Relaxed structures from a DFT study of these cases:
- an O vacancy with added 2 H near the interface of amorphous HfO2 on amorphous InGaZnO4
- an O vacancy near the interface of amorphous HfO2 on amorphous InGaZnO4

They can include metastable forms and reference structures, such as a clean host or a free molecule. Learned potentials proposed many of the starting structures, and made any amorphous part.

A periodic cell (Ga20H2Hf40In20O159Zn20, charge +1, net moment 1 μB), relaxed in r2SCAN:
261
Lattice="11 0 0 0 11 0 0 0 26.3517" pbc="T T T"
O 5.998 8.394 0.047
O 7.883 1.019 0.05
In 1.667 9.313 0.239
O 4.253 5.744 0.417
O 5.161 0.084 0.474
Ga 0.857 4.31 0.748
O 3.385 8.284 0.705
O 10.303 5.527 0.809
In 9.509 2.147 0.949
Zn 5.243 2.039 1.038
O 0.195 7.93 1.094
Zn 6.969 7.494 1.543
O 7.57 9.754 1.521
O 7.15 5.408 1.675
O 0.724 10.288 1.844
In 4.832 9.569 1.855
In 9.666 9.572 1.87
In 1.869 1.033 1.968
O 0.735 2.831 2.012
O 1.8 5.367 1.993
Zn 7.264 0.576 2.102
O 3.654 2.142 2.21
Ga 8.966 5.496 2.228
O 8.789 7.453 2.234
In 3.611 6.586 2.29
O 6.655 2.408 2.354
Ga 0.638 6.786 2.48
O 9.265 0.782 2.621
O 9.21 3.642 2.655
O 5.362 7.736 2.758
Zn 2.941 3.745 2.942
Zn 6.198 4.195 2.93
O 3.187 10.436 2.854
O 1.964 7.829 3.147
O 4.493 4.872 3.441
O 5.831 10.856 3.408
O 10.428 5.931 3.607
Ga 1.587 9.611 3.602
Zn 4.218 0.926 3.746
In 0.092 3.859 3.817
Zn 8.137 2.464 3.905
O 10.339 9.282 3.92
O 1.209 0.612 4.1
O 7.668 5.996 4.495
In 9.126 7.603 4.513
In 10.181 0.371 4.616
O 1.984 4.026 4.606
In 5.798 7.214 4.753
O 3.675 6.824 4.922
Ga 6.828 10.396 4.861
O 6.73 3.311 5.012
O 7.308 8.673 4.963
O 8.153 0.717 5.211
O 10.18 2.635 5.202
O 3.717 1.742 5.401
O 2.052 9.431 5.452
In 3.668 4.807 5.568
Ga 7.268 4.837 5.88
In 2.011 0.628 6.111
Zn 5.398 2.192 6.09
Ga 3.001 8.006 6.123
O 5.971 0.104 6.343
O 5.649 5.64 6.312
O 9.932 7.529 6.463
O 10.956 10.757 6.509
O 4.765 8.476 6.697
Zn 0.396 8.812 6.782
Ga 10.636 3.064 6.95
Ga 7.736 1.001 7.088
O 0.086 4.778 7.419
O 8.346 4.91 7.376
O 1.84 7.439 7.417
Ga 4.877 10.142 7.479
O 0.995 1.932 7.632
O 3.296 4.495 7.594
Ga 9.776 6.11 7.575
O 6.462 2.273 7.701
Zn 5.566 6.983 7.732
O 3.146 10.734 7.716
O 9.191 2.182 7.771
Zn 1.754 5.611 8.085
O 8.464 10.611 8.058
In 10.396 0.415 8.467
O 7.22 7.28 8.683
O 0.601 9.555 8.845
In 7.807 3.489 8.912
O 5.747 10.403 9.062
Zn 2.041 2.27 9.176
Ga 4.213 4.527 9.272
O 4.536 6.438 9.269
O 10.287 6.677 9.323
In 7.589 9.2 9.259
Ga 2.386 9.996 9.257
Zn 5.519 1.395 9.427
O 3.948 2.664 9.558
O 6.109 4.474 10.045
O 3.659 8.896 9.985
O 2.426 5.387 10.129
Ga 10.921 8.33 10.065
O 2.187 0.455 10.314
O 7.192 1.972 10.266
O 10.083 0.954 10.453
In 6.367 6.59 10.538
Ga 3.175 7.139 10.53
O 9.046 3.967 10.576
O 9.305 9.04 10.618
Ga 9.671 5.684 10.764
O 1.357 2.735 10.978
O 1.414 7.897 11.08
O 6.52 8.772 11.112
Ga 4.944 9.848 11.063
In 8.261 0.599 11.339
O 5.126 0.668 11.329
Zn 0.657 0.612 11.553
In 3.434 1.811 11.572
Ga 1.742 4.393 11.639
O 8.221 6.418 11.618
Zn 6.771 3.319 11.688
O 0.022 5.195 11.919
O 4.581 6.745 11.894
O 3.545 3.892 12.137
In 9.872 3.187 12.399
In 8.6 8.431 12.543
O 0.358 9.976 12.606
O 4.236 9.403 12.742
O 7.936 2.143 12.892
Ga 4.504 5.208 12.861
Ga 1.088 8.331 12.954
O 8.186 10.502 13.084
O 10.813 1.568 13.245
O 6.243 4.517 13.17
O 2.727 1.032 13.368
O 10.424 7.481 13.367
Zn 5.525 8.192 13.371
O 2.035 6.696 13.458
O 1.254 3.935 13.591
Zn 7.839 5.789 13.654
O 7.225 7.593 13.819
Zn 10.253 10.722 13.927
O 9.411 4.57 13.998
Hf 0.249 5.709 14.095
Zn 3.328 10.313 14.123
Hf 1.473 2.135 14.441
Hf 7.498 0.971 14.633
O 4.283 5.475 14.705
O 1.91 8.858 14.755
O 5.707 2.255 15.067
Hf 3.019 7.098 15.249
Hf 5.74 4.233 15.316
O 4.734 8.179 15.253
O 9.039 10.886 15.459
O 0.756 0.353 15.56
O 8.489 2.371 15.731
O 7.37 5.294 15.738
O 6.149 10.857 15.726
O 1.687 5.612 15.835
O 2.928 2.601 15.867
O 0.141 2.849 15.92
O 10.236 6.014 15.906
O 3.481 10.698 16.058
Hf 9.281 4.25 16.201
Hf 4.561 1.292 16.51
Hf 10.092 1.185 16.596
O 7.518 8.147 16.739
Hf 5.789 9.073 16.677
Hf 1.382 9.743 16.668
O 10.862 8.303 17.033
O 2.457 7.83 17.141
O 5.448 4.303 17.275
Hf 0.632 6.436 17.398
Hf 1.804 3.383 17.462
O 10.888 4.308 17.709
Hf 6.86 6.155 17.763
O 10.495 10.614 17.843
O 5.161 7.37 17.874
Hf 9.059 8.875 17.929
O 5.944 1.482 18.049
O 8.348 4.629 17.966
O 9.353 1.985 18.32
O 3.558 2.317 18.294
O 2.323 10.252 18.329
O 1.114 1.899 18.533
O 5.105 9.886 18.511
O 7.952 10.439 18.515
O 2.115 5.181 18.569
O 8.127 7.265 18.949
Hf 5.454 3.224 19.05
Hf 3.553 8.463 19.005
O 10.602 6.217 19.21
H 6.173 5.246 19.334
Hf 9.753 3.8 19.35
Hf 2.607 0.86 19.606
Hf 6.283 0.107 19.722
Hf 9.648 0.438 19.651
O 1.655 7.843 19.685
O 9.928 8.961 19.884
O 7.037 2.921 20.182
Hf 1.29 5.832 20.342
O 4.739 1.377 20.413
H 3.29 3.792 20.453
O 0.572 0.213 20.574
O 0.464 4.024 20.645
O 4.2 4.108 20.571
Hf 9.225 6.956 20.631
O 3.061 9.97 20.6
O 8.788 4.973 20.677
O 4.181 7.528 20.685
O 9.771 2.188 20.771
O 8.041 0.188 20.89
Hf 0.776 9.174 21.018
O 2.394 2.123 21.281
O 5.958 9.845 21.414
O 0.043 7.091 21.69
Hf 0.464 2.225 21.84
Hf 7.579 3.805 21.911
O 7.947 7.786 21.912
O 2.333 5.897 22.039
Hf 4.415 5.909 21.968
O 6.322 5.385 22.062
Hf 4.12 9.289 22.282
Hf 4.21 2.244 22.379
Hf 7.903 9.781 22.39
O 10.062 9.612 22.478
O 2.031 8.701 22.56
O 4.069 0.245 22.854
O 6.181 2.561 22.907
O 4.023 4.227 23.196
O 8.527 5.311 23.196
O 4.989 7.48 23.178
O 8.765 2.757 23.284
O 0.667 0.785 23.416
O 0.451 3.354 23.51
Hf 1.347 7.021 23.484
Hf 7.14 6.761 23.617
O 8.498 0.089 23.99
O 7.209 8.807 24.071
O 3.292 2.071 24.313
Hf 9.741 4.228 24.38
Hf 10.385 10.414 24.357
O 10.862 6.04 24.509
O 3.835 9.298 24.542
O 6.103 0.316 24.557
Hf 7.33 1.962 24.595
O 2.839 6.384 24.625
O 5.745 5.774 24.83
O 0.549 8.609 24.858
Hf 4.117 0.228 24.963
Hf 1.227 1.992 25.022
Hf 3.993 4.309 25.213
O 8.225 6.595 25.431
Hf 4.444 7.422 25.411
O 5.535 3.057 25.749
O 8.238 3.569 25.654
Hf 7.253 10.011 25.79
O 10.789 0.743 25.868
Hf 10.023 7.252 25.91
O 9.281 9.282 25.902
O 10.763 3.239 25.954
O 2.24 3.672 26.01
O 2.36 0.402 26.146
Zn 6.906 4.902 26.187

A periodic cell (Ga20H2Hf40In20O159Zn20), relaxed in r2SCAN:
261
Lattice="11 0 0 0 11 0 0 0 26.3517" pbc="T T T"
O 7.898 1.072 0.032
O 6.068 8.429 0.094
In 1.725 9.363 0.223
O 4.361 5.77 0.444
O 5.199 0.118 0.466
Ga 0.877 4.376 0.72
O 3.435 8.314 0.684
In 9.54 2.198 0.888
O 10.401 5.649 0.921
Zn 5.253 2.061 0.997
O 0.203 8.018 1.114
O 7.635 9.81 1.534
Zn 6.987 7.524 1.588
O 7.19 5.449 1.682
In 4.849 9.604 1.828
O 0.752 10.339 1.843
In 1.895 1.078 1.925
In 9.704 9.605 1.86
O 0.76 2.874 1.984
O 1.851 5.395 1.994
Zn 7.282 0.631 2.062
O 3.678 2.18 2.202
In 3.635 6.638 2.242
O 6.655 2.455 2.338
Ga 8.996 5.545 2.254
O 8.79 7.489 2.312
Ga 0.638 6.795 2.452
O 9.27 0.886 2.643
O 9.235 3.693 2.647
O 5.372 7.782 2.784
O 3.206 10.472 2.842
Zn 2.957 3.805 2.886
Zn 6.202 4.234 2.893
O 1.969 7.854 3.125
O 5.855 10.896 3.391
O 4.52 4.899 3.457
Ga 1.61 9.641 3.579
Zn 4.234 0.962 3.726
O 10.465 5.963 3.654
In 0.11 3.875 3.8
Zn 8.159 2.476 3.854
O 10.345 9.324 3.923
O 1.23 0.643 4.106
O 7.676 6.006 4.526
In 9.138 7.63 4.524
In 10.199 0.404 4.605
O 2.005 4.014 4.579
In 5.801 7.21 4.758
Ga 6.845 10.403 4.832
O 3.677 6.831 4.921
O 6.771 3.284 5.025
O 7.305 8.677 4.98
O 8.175 0.697 5.229
O 10.193 2.657 5.196
O 3.739 1.746 5.406
O 2.072 9.448 5.435
In 3.662 4.815 5.547
Ga 7.271 4.824 5.884
In 2.027 0.628 6.106
Zn 5.432 2.174 6.075
Ga 3.001 8.015 6.109
O 5.97 0.098 6.314
O 5.644 5.619 6.306
O 9.918 7.531 6.483
O 10.966 10.749 6.504
O 4.766 8.466 6.694
Zn 0.398 8.806 6.784
Ga 10.623 3.061 6.95
Ga 7.736 0.975 7.092
O 0.078 4.776 7.409
O 8.341 4.888 7.387
O 1.831 7.427 7.385
Ga 4.885 10.138 7.46
O 0.994 1.931 7.61
O 3.29 4.477 7.565
Ga 9.761 6.1 7.585
O 6.464 2.245 7.707
Zn 5.554 6.961 7.731
O 3.147 10.71 7.717
O 9.189 2.165 7.773
Zn 1.751 5.601 8.079
O 8.461 10.584 8.062
In 10.397 0.388 8.453
O 7.193 7.251 8.691
O 0.603 9.527 8.838
In 7.781 3.464 8.931
O 5.76 10.4 9.025
Zn 2.013 2.265 9.173
O 4.491 6.433 9.237
Ga 4.195 4.516 9.257
O 10.257 6.662 9.327
In 7.556 9.176 9.254
Ga 2.389 9.983 9.271
Zn 5.481 1.353 9.449
O 3.927 2.651 9.557
O 6.082 4.465 9.999
O 2.394 5.358 10.086
Ga 10.897 8.32 10.067
O 3.64 8.895 10.053
O 2.131 0.453 10.29
O 7.143 1.955 10.29
O 10.069 0.908 10.422
Ga 3.146 7.106 10.537
O 9.046 3.943 10.558
In 6.306 6.579 10.564
O 9.27 9.01 10.594
Ga 9.636 5.671 10.777
O 1.321 2.732 10.951
O 1.387 7.868 11.066
O 6.497 8.748 11.089
Ga 4.921 9.783 11.18
O 5.034 0.619 11.321
In 8.275 0.624 11.359
Zn 0.63 0.573 11.57
In 3.373 1.815 11.579
Ga 1.702 4.386 11.626
O 8.171 6.39 11.614
Zn 6.699 3.297 11.721
O 4.517 6.699 11.849
O 0.013 5.198 11.897
O 3.477 3.893 12.151
In 9.854 3.191 12.419
In 8.57 8.397 12.532
O 0.269 9.908 12.565
O 7.89 2.125 12.895
Ga 4.439 5.215 12.901
O 4.292 9.369 12.883
Ga 1.043 8.276 12.956
O 8.041 10.456 13.009
O 6.144 4.484 13.146
O 10.742 1.516 13.194
O 2.604 0.973 13.315
O 2.029 6.659 13.444
O 10.385 7.436 13.351
O 1.165 3.866 13.592
Zn 7.744 5.716 13.685
Zn 5.592 8.32 13.719
O 7.258 7.571 13.871
Zn 10.211 10.674 13.928
O 9.408 4.558 13.955
Hf 0.24 5.68 14.115
Zn 3.224 10.289 14.148
Hf 1.396 2.077 14.471
Hf 7.364 0.933 14.62
O 4.27 5.515 14.734
O 1.831 8.814 14.734
O 5.604 2.234 15.119
Hf 3.01 7.139 15.287
O 8.896 10.834 15.367
O 0.591 0.272 15.5
Hf 5.629 4.212 15.47
O 4.744 8.187 15.492
O 7.358 5.039 15.585
O 8.388 2.308 15.719
O 6.014 10.758 15.694
O 2.849 2.58 15.841
O 1.672 5.638 15.832
O 0.056 2.767 15.936
O 10.215 5.954 15.897
O 3.199 10.717 16.044
Hf 9.184 4.23 16.179
Hf 4.486 1.139 16.509
Hf 9.934 1.126 16.539
Hf 1.262 9.703 16.693
O 7.514 7.689 16.995
Hf 5.989 9.01 16.964
O 10.765 8.206 17.112
O 2.379 7.832 17.153
O 5.383 4.415 17.447
Hf 0.593 6.375 17.427
Hf 1.76 3.315 17.48
O 10.908 4.309 17.685
O 10.345 10.552 17.776
O 5.909 1.425 17.96
O 8.364 4.63 17.96
O 5.114 7.473 18.082
O 3.485 2.232 18.229
Hf 8.998 8.602 18.162
O 9.315 1.924 18.301
Hf 6.704 6.06 18.337
O 7.536 10.007 18.27
O 2.126 10.238 18.374
O 4.892 10.032 18.46
O 2.123 5.116 18.575
O 1.012 1.927 18.653
Hf 3.5 8.53 19.02
Hf 5.316 3.046 19.095
Hf 9.817 3.722 19.302
O 10.573 6.164 19.33
O 8.106 7.131 19.355
H 6.597 4.462 19.535
Hf 9.873 0.378 19.634
Hf 6.327 0.172 19.688
Hf 2.59 0.823 19.668
O 1.662 7.773 19.712
O 10.037 9.058 19.907
H 5.65 6.099 19.961
O 6.897 2.236 20.175
O 4.568 1.26 20.335
Hf 1.363 5.774 20.355
O 2.976 9.961 20.63
O 0.627 0.199 20.674
O 0.415 4.042 20.717
O 8.711 4.692 20.655
O 8.196 10.961 20.654
O 9.787 2.117 20.75
O 4.588 3.896 20.815
O 4.185 7.717 20.758
Hf 9.267 6.626 21.005
Hf 0.821 9.123 21.052
O 2.333 2.133 21.294
O 6.003 9.979 21.451
Hf 7.313 3.569 21.633
Hf 4.631 5.878 21.719
O 0.163 7.063 21.765
Hf 0.439 2.25 21.853
O 7.946 7.873 21.88
O 2.514 5.922 21.987
O 6.528 5.342 22.239
Hf 4.13 2.374 22.31
Hf 4.17 9.285 22.275
Hf 7.933 9.814 22.344
O 10.106 9.602 22.541
O 2.094 8.703 22.628
O 4.02 0.284 22.837
O 6.116 2.425 22.898
O 8.989 5.785 22.946
O 5.095 7.457 23.138
O 8.595 3.044 23.152
O 4.123 4.328 23.218
O 0.669 0.838 23.453
O 0.37 3.403 23.512
Hf 1.508 6.986 23.47
Hf 7.263 6.801 23.602
O 8.548 0.222 23.919
O 7.295 8.836 24.1
O 3.267 2.167 24.294
Hf 9.692 4.415 24.302
Hf 10.404 10.465 24.351
Hf 7.331 2.019 24.539
O 3.954 9.321 24.534
O 6.134 0.334 24.562
O 0.083 6.038 24.625
O 2.952 6.373 24.688
Hf 4.135 0.294 24.875
O 5.877 5.86 24.883
O 0.606 8.654 24.876
Hf 1.213 2.095 25.014
Hf 4.016 4.376 25.19
O 8.438 6.414 25.343
Hf 4.561 7.451 25.355
O 8.265 3.608 25.591
O 5.578 3.098 25.729
Hf 7.268 10.059 25.792
O 10.794 0.845 25.902
O 10.749 3.388 25.924
Hf 10.141 7.307 25.875
O 9.304 9.312 25.885
O 2.268 3.724 26.016
O 2.387 0.437 26.119
Zn 6.901 4.872 26.218

A periodic cell (Ga20H2Hf40In20O159Zn20, charge +2), relaxed in r2SCAN:
261
Lattice="11 0 0 0 11 0 0 0 26.3517" pbc="T T T"
O 7.958 1.097 0.03
O 6.061 8.411 0.091
In 1.709 9.338 0.266
O 4.315 5.78 0.436
O 5.207 0.102 0.472
Ga 0.791 4.328 0.73
O 3.436 8.314 0.674
O 10.316 5.581 0.85
In 9.647 2.059 0.99
Zn 5.22 2.041 1.054
O 0.189 7.964 1.13
O 7.63 9.815 1.505
Zn 6.945 7.452 1.573
O 7.16 5.396 1.659
In 4.852 9.584 1.841
In 9.679 9.547 1.896
O 0.729 10.308 1.86
In 1.893 1.04 1.956
O 0.682 2.801 1.97
O 1.795 5.349 1.99
Zn 7.271 0.615 2.075
O 3.642 2.161 2.244
Ga 8.965 5.5 2.234
In 3.613 6.618 2.25
O 8.755 7.455 2.276
O 6.633 2.415 2.386
Ga 0.638 6.777 2.487
O 9.268 0.793 2.674
O 9.213 3.652 2.667
O 5.357 7.753 2.779
O 3.2 10.443 2.849
Zn 2.949 3.794 2.914
Zn 6.196 4.207 2.942
O 1.978 7.833 3.123
O 5.845 10.861 3.404
O 4.5 4.899 3.459
O 10.432 5.937 3.628
Ga 1.606 9.618 3.601
Zn 4.23 0.93 3.753
In 0.089 3.855 3.808
Zn 8.139 2.459 3.9
O 10.339 9.274 3.941
O 1.219 0.617 4.111
O 7.649 5.989 4.51
In 9.112 7.597 4.526
In 10.189 0.368 4.629
O 1.981 4.015 4.588
In 5.779 7.208 4.763
O 3.658 6.83 4.94
Ga 6.833 10.392 4.856
O 6.738 3.297 5.031
O 7.294 8.664 4.982
O 8.16 0.702 5.231
O 10.187 2.636 5.206
O 3.724 1.744 5.411
O 2.057 9.432 5.449
In 3.64 4.819 5.565
Ga 7.253 4.83 5.893
In 2.016 0.626 6.112
Zn 5.408 2.178 6.089
Ga 2.994 8.011 6.139
O 5.967 0.097 6.337
O 5.629 5.625 6.317
O 9.915 7.521 6.476
O 10.958 10.744 6.514
O 4.759 8.47 6.707
Zn 0.385 8.8 6.785
Ga 10.629 3.061 6.953
Ga 7.729 0.989 7.096
O 0.072 4.774 7.432
O 8.333 4.901 7.386
O 1.823 7.436 7.418
Ga 4.875 10.139 7.478
O 0.992 1.929 7.62
O 3.279 4.494 7.585
Ga 9.76 6.104 7.589
O 6.457 2.263 7.705
Zn 5.55 6.97 7.737
O 3.14 10.72 7.714
O 9.186 2.174 7.771
Zn 1.739 5.61 8.101
O 8.454 10.604 8.073
In 10.394 0.402 8.457
O 7.201 7.263 8.684
O 0.593 9.547 8.843
In 7.797 3.476 8.918
O 5.745 10.403 9.054
Zn 2.027 2.269 9.172
Ga 4.197 4.525 9.27
O 4.514 6.432 9.266
O 10.259 6.681 9.331
In 7.565 9.185 9.251
Ga 2.377 9.99 9.261
Zn 5.501 1.387 9.438
O 3.937 2.667 9.554
O 6.097 4.469 10.033
O 3.647 8.893 9.996
O 2.406 5.384 10.119
Ga 10.9 8.338 10.07
O 2.169 0.462 10.294
O 7.176 1.961 10.265
O 10.091 0.948 10.425
In 6.335 6.588 10.548
Ga 3.158 7.133 10.54
O 9.02 3.973 10.58
O 9.277 9.045 10.6
Ga 9.638 5.693 10.775
O 1.345 2.742 10.963
O 1.397 7.894 11.068
O 6.499 8.765 11.096
Ga 4.927 9.836 11.087
In 8.291 0.636 11.337
O 5.087 0.66 11.322
Zn 0.656 0.617 11.554
In 3.41 1.823 11.571
Ga 1.716 4.398 11.638
O 8.186 6.425 11.621
Zn 6.762 3.336 11.693
O 0.002 5.202 11.908
O 4.558 6.736 11.889
O 3.51 3.901 12.149
In 9.862 3.212 12.415
In 8.568 8.436 12.531
O 0.316 9.96 12.565
O 4.226 9.395 12.768
O 7.92 2.157 12.876
Ga 4.479 5.211 12.881
Ga 1.067 8.327 12.946
O 8.098 10.499 13.02
O 10.774 1.556 13.208
O 6.211 4.517 13.177
O 2.662 1.013 13.331
O 10.396 7.484 13.339
O 2.024 6.694 13.443
Zn 5.516 8.224 13.449
O 1.19 3.92 13.591
Zn 7.781 5.796 13.684
O 7.217 7.616 13.844
Zn 10.238 10.706 13.907
O 9.376 4.593 13.977
Hf 0.235 5.728 14.094
Zn 3.288 10.315 14.124
Hf 1.433 2.117 14.441
Hf 7.424 0.962 14.598
O 4.268 5.493 14.719
O 1.865 8.845 14.745
O 5.656 2.245 15.062
Hf 3.008 7.12 15.256
O 4.731 8.2 15.32
Hf 5.691 4.223 15.37
O 8.963 10.86 15.378
O 0.687 0.315 15.51
O 8.428 2.354 15.687
O 7.332 5.271 15.742
O 6.098 10.828 15.729
O 2.887 2.598 15.842
O 1.675 5.641 15.825
O 0.081 2.795 15.91
O 10.218 6.014 15.887
O 3.37 10.716 16.04
Hf 9.258 4.233 16.145
Hf 10.007 1.135 16.533
Hf 4.525 1.251 16.504
Hf 5.852 9.036 16.748
Hf 1.342 9.737 16.67
O 7.542 8.022 16.844
O 2.442 7.844 17.145
O 10.834 8.269 17.087
O 5.394 4.289 17.322
Hf 0.618 6.417 17.408
Hf 1.797 3.37 17.457
O 10.918 4.342 17.625
Hf 6.888 6.114 17.838
O 10.495 10.602 17.803
O 8.367 4.577 17.913
O 5.172 7.347 17.904
O 5.862 1.452 18.052
Hf 9.065 8.768 18.075
O 9.34 1.954 18.264
O 3.487 2.269 18.261
O 2.286 10.292 18.324
O 5.107 9.883 18.523
O 7.94 10.383 18.513
O 2.117 5.15 18.569
O 1.05 2.017 18.667
Hf 3.575 8.449 19.006
Hf 5.268 3.195 19.111
O 8.151 7.159 19.091
Hf 9.848 3.746 19.246
O 10.601 6.159 19.277
H 6.128 5.168 19.421
Hf 9.679 0.399 19.611
Hf 2.546 0.804 19.624
Hf 6.302 0.209 19.728
O 1.662 7.809 19.69
O 9.967 9.002 19.927
O 6.854 2.594 20.207
O 4.55 1.307 20.398
Hf 1.347 5.822 20.354
O 8.651 4.782 20.451
O 0.568 0.217 20.605
O 4.222 7.492 20.64
O 3.03 9.928 20.602
O 9.666 2.196 20.7
O 0.418 4.041 20.729
O 4.258 3.955 20.737
Hf 9.228 6.684 20.828
O 8.094 0.154 20.88
H 2.373 3.111 20.921
Hf 0.772 9.145 21.035
O 2.256 2.248 21.364
O 5.972 9.903 21.431
O 0.099 7.056 21.726
Hf 7.608 3.64 21.755
Hf 4.516 5.773 21.811
O 7.927 7.813 21.841
Hf 0.201 2.291 21.959
O 2.428 5.893 22.042
O 6.451 5.279 22.142
Hf 4.16 9.281 22.274
Hf 4.273 2.336 22.373
Hf 7.913 9.756 22.358
O 10.103 9.572 22.529
O 2.064 8.709 22.59
O 4.054 0.286 22.838
O 8.848 5.506 22.805
O 6.244 2.496 22.915
O 8.934 2.794 23.135
O 5.029 7.428 23.109
O 4.12 4.277 23.252
O 0.621 0.846 23.417
Hf 1.462 7.005 23.477
O 0.466 3.455 23.555
Hf 7.216 6.726 23.551
O 8.548 0.105 23.964
O 7.232 8.781 24.075
O 3.275 2.124 24.294
Hf 9.688 4.434 24.332
Hf 10.429 10.395 24.364
Hf 7.49 1.909 24.501
O 3.958 9.323 24.502
O 6.146 0.354 24.572
O 0.039 6.046 24.587
O 2.909 6.391 24.687
Hf 4.143 0.278 24.922
O 5.848 5.869 24.868
O 0.608 8.634 24.891
Hf 1.214 2.061 25.01
Hf 3.93 4.383 25.247
O 8.466 6.411 25.193
O 8.091 3.686 25.346
Hf 4.547 7.455 25.344
Hf 7.269 10.021 25.786
O 10.837 0.754 25.889
O 5.432 3.164 25.867
O 10.655 3.294 25.923
Hf 10.111 7.286 25.882
O 9.289 9.263 25.868
O 2.19 3.697 26.026
O 2.402 0.414 26.137
Zn 6.744 4.761 26.239
